Relaxed structures from a DFT study of WSi2 (I4/mmm); C11b structure, under a constant hydrostatic pressure of 4 GPa, in tension along [001]

They can include metastable forms, forms that only their symmetry keeps from distorting, and reference structures, such as a clean host or a free molecule. Many lattices were held, and may come from another functional.

The crystal (WSi2), relaxed in r2SCAN with its tensile strain held at 1% and its other strains free, under a hydrostatic pressure of 4 GPa:
{"group": "I4/mmm", "cell": {"a": 3.186, "c": 7.842}, "sites": [["Si", "4e", 0, 0, 0.3347], ["W", "2a", 0, 0, 0]]}

The crystal (WSi2), relaxed in r2SCAN with its tensile strain held at 2.5% and its other strains free, under a hydrostatic pressure of 4 GPa:
{"group": "I4/mmm", "cell": {"a": 3.177, "c": 7.958}, "sites": [["Si", "4e", 0, 0, 0.335], ["W", "2a", 0, 0, 0]]}

The crystal (WSi2), relaxed in r2SCAN with its tensile strain held at 5% and its other strains free, under a hydrostatic pressure of 4 GPa:
{"group": "I4/mmm", "cell": {"a": 3.164, "c": 8.152}, "sites": [["Si", "4e", 0, 0, 0.3357], ["W", "2a", 0, 0, 0]]}

The crystal (WSi2), relaxed in r2SCAN with its tensile strain held at 7.5% and its other strains free, under a hydrostatic pressure of 4 GPa:
{"group": "I4/mmm", "cell": {"a": 3.151, "c": 8.346}, "sites": [["Si", "4e", 0, 0, 0.3367], ["W", "2a", 0, 0, 0]]}

The crystal (WSi2), relaxed in r2SCAN with its tensile strain held at 10% and its other strains free, under a hydrostatic pressure of 4 GPa:
{"group": "I4/mmm", "cell": {"a": 3.138, "c": 8.54}, "sites": [["Si", "4e", 0, 0, 0.3378], ["W", "2a", 0, 0, 0]]}

The crystal (WSi2), relaxed in r2SCAN with its tensile strain held at 12.5% and its other strains free, under a hydrostatic pressure of 4 GPa:
{"group": "I4/mmm", "cell": {"a": 3.125, "c": 8.734}, "sites": [["Si", "4e", 0, 0, 0.3394], ["W", "2a", 0, 0, 0]]}

The crystal (WSi2), relaxed in r2SCAN with its tensile strain held at 15% and its other strains free, under a hydrostatic pressure of 4 GPa:
{"group": "I4/mmm", "cell": {"a": 3.112, "c": 8.929}, "sites": [["Si", "4e", 0, 0, 0.3418], ["W", "2a", 0, 0, 0]]}

The crystal (WSi2), relaxed in r2SCAN with its tensile strain held at 20% and its other strains free, under a hydrostatic pressure of 4 GPa:
{"group": "I4/mmm", "cell": {"a": 3.094, "c": 9.317}, "sites": [["Si", "4e", 0, 0, 0.3469], ["W", "2a", 0, 0, 0]]}

The crystal (WSi2), relaxed in r2SCAN with its tensile strain held at 22.5% and its other strains free, under a hydrostatic pressure of 4 GPa:
{"group": "I4/mmm", "cell": {"a": 3.081, "c": 9.511}, "sites": [["Si", "4e", 0, 0, 0.3492], ["W", "2a", 0, 0, 0]]}

The crystal (WSi2), relaxed in r2SCAN with its tensile strain held at 17.5% and its other strains free, under a hydrostatic pressure of 4 GPa:
{"group": "I4/mmm", "cell": {"a": 3.102, "c": 9.123}, "sites": [["Si", "4e", 0, 0, 0.344], ["W", "2a", 0, 0, 0]]}

The crystal (WSi2), relaxed in PBEsol with its tensile strain held at 1% and its other strains free, under a hydrostatic pressure of 4 GPa:
{"group": "I4/mmm", "cell": {"a": 3.179, "c": 7.858}, "sites": [["Si", "4e", 0, 0, 0.3344], ["W", "2a", 0, 0, 0]]}

The crystal (WSi2), relaxed in PBEsol with its tensile strain held at 2.5% and its other strains free, under a hydrostatic pressure of 4 GPa:
{"group": "I4/mmm", "cell": {"a": 3.17, "c": 7.975}, "sites": [["Si", "4e", 0, 0, 0.3346], ["W", "2a", 0, 0, 0]]}

The crystal (WSi2), relaxed in PBEsol with its tensile strain held at 5% and its other strains free, under a hydrostatic pressure of 4 GPa:
{"group": "I4/mmm", "cell": {"a": 3.156, "c": 8.169}, "sites": [["Si", "4e", 0, 0, 0.3352], ["W", "2a", 0, 0, 0]]}

The crystal (WSi2), relaxed in PBEsol with its tensile strain held at 7.5% and its other strains free, under a hydrostatic pressure of 4 GPa:
{"group": "I4/mmm", "cell": {"a": 3.141, "c": 8.364}, "sites": [["Si", "4e", 0, 0, 0.3359], ["W", "2a", 0, 0, 0]]}

The crystal (WSi2), relaxed in PBEsol with its tensile strain held at 10% and its other strains free, under a hydrostatic pressure of 4 GPa:
{"group": "I4/mmm", "cell": {"a": 3.128, "c": 8.558}, "sites": [["Si", "4e", 0, 0, 0.3372], ["W", "2a", 0, 0, 0]]}

The crystal (WSi2), relaxed in PBEsol with its tensile strain held at 12.5% and its other strains free, under a hydrostatic pressure of 4 GPa:
{"group": "I4/mmm", "cell": {"a": 3.114, "c": 8.753}, "sites": [["Si", "4e", 0, 0, 0.3391], ["W", "2a", 0, 0, 0]]}

The crystal (WSi2), relaxed in PBEsol with its tensile strain held at 15% and its other strains free, under a hydrostatic pressure of 4 GPa:
{"group": "I4/mmm", "cell": {"a": 3.101, "c": 8.947}, "sites": [["Si", "4e", 0, 0, 0.3413], ["W", "2a", 0, 0, 0]]}

The crystal (WSi2), relaxed in PBEsol with its tensile strain held at 20% and its other strains free, under a hydrostatic pressure of 4 GPa:
{"group": "I4/mmm", "cell": {"a": 3.074, "c": 9.336}, "sites": [["Si", "4e", 0, 0, 0.3447], ["W", "2a", 0, 0, 0]]}

The crystal (WSi2), relaxed in PBEsol with its tensile strain held at 22.5% and its other strains free, under a hydrostatic pressure of 4 GPa:
{"group": "I4/mmm", "cell": {"a": 3.058, "c": 9.531}, "sites": [["Si", "4e", 0, 0, 0.3464], ["W", "2a", 0, 0, 0]]}

The crystal (WSi2), relaxed in PBEsol with its tensile strain held at 17.5% and its other strains free, under a hydrostatic pressure of 4 GPa:
{"group": "I4/mmm", "cell": {"a": 3.087, "c": 9.142}, "sites": [["Si", "4e", 0, 0, 0.3426], ["W", "2a", 0, 0, 0]]}

The crystal (WSi2), relaxed in RPBE with its tensile strain held at 1% and its other strains free, under a hydrostatic pressure of 4 GPa:
{"group": "I4/mmm", "cell": {"a": 3.214, "c": 7.928}, "sites": [["Si", "4e", 0, 0, 0.3344], ["W", "2a", 0, 0, 0]]}

The crystal (WSi2), relaxed in RPBE with its tensile strain held at 2.5% and its other strains free, under a hydrostatic pressure of 4 GPa:
{"group": "I4/mmm", "cell": {"a": 3.206, "c": 8.046}, "sites": [["Si", "4e", 0, 0, 0.3346], ["W", "2a", 0, 0, 0]]}

The crystal (WSi2), relaxed in RPBE with its tensile strain held at 5% and its other strains free, under a hydrostatic pressure of 4 GPa:
{"group": "I4/mmm", "cell": {"a": 3.191, "c": 8.242}, "sites": [["Si", "4e", 0, 0, 0.3351], ["W", "2a", 0, 0, 0]]}

The crystal (WSi2), relaxed in RPBE with its tensile strain held at 7.5% and its other strains free, under a hydrostatic pressure of 4 GPa:
{"group": "I4/mmm", "cell": {"a": 3.177, "c": 8.438}, "sites": [["Si", "4e", 0, 0, 0.3358], ["W", "2a", 0, 0, 0]]}

The crystal (WSi2), relaxed in RPBE with its tensile strain held at 10% and its other strains free, under a hydrostatic pressure of 4 GPa:
{"group": "I4/mmm", "cell": {"a": 3.164, "c": 8.634}, "sites": [["Si", "4e", 0, 0, 0.337], ["W", "2a", 0, 0, 0]]}

The crystal (WSi2), relaxed in RPBE with its tensile strain held at 12.5% and its other strains free, under a hydrostatic pressure of 4 GPa:
{"group": "I4/mmm", "cell": {"a": 3.151, "c": 8.831}, "sites": [["Si", "4e", 0, 0, 0.3389], ["W", "2a", 0, 0, 0]]}

The crystal (WSi2), relaxed in RPBE with its tensile strain held at 15% and its other strains free, under a hydrostatic pressure of 4 GPa:
{"group": "I4/mmm", "cell": {"a": 3.139, "c": 9.027}, "sites": [["Si", "4e", 0, 0, 0.3412], ["W", "2a", 0, 0, 0]]}

The crystal (WSi2), relaxed in RPBE with its tensile strain held at 20% and its other strains free, under a hydrostatic pressure of 4 GPa:
{"group": "I4/mmm", "cell": {"a": 3.114, "c": 9.419}, "sites": [["Si", "4e", 0, 0, 0.345], ["W", "2a", 0, 0, 0]]}

The crystal (WSi2), relaxed in RPBE with its tensile strain held at 22.5% and its other strains free, under a hydrostatic pressure of 4 GPa:
{"group": "I4/mmm", "cell": {"a": 3.098, "c": 9.616}, "sites": [["Si", "4e", 0, 0, 0.3466], ["W", "2a", 0, 0, 0]]}

The crystal (WSi2), relaxed in RPBE with its tensile strain held at 17.5% and its other strains free, under a hydrostatic pressure of 4 GPa:
{"group": "I4/mmm", "cell": {"a": 3.125, "c": 9.223}, "sites": [["Si", "4e", 0, 0, 0.3426], ["W", "2a", 0, 0, 0]]}
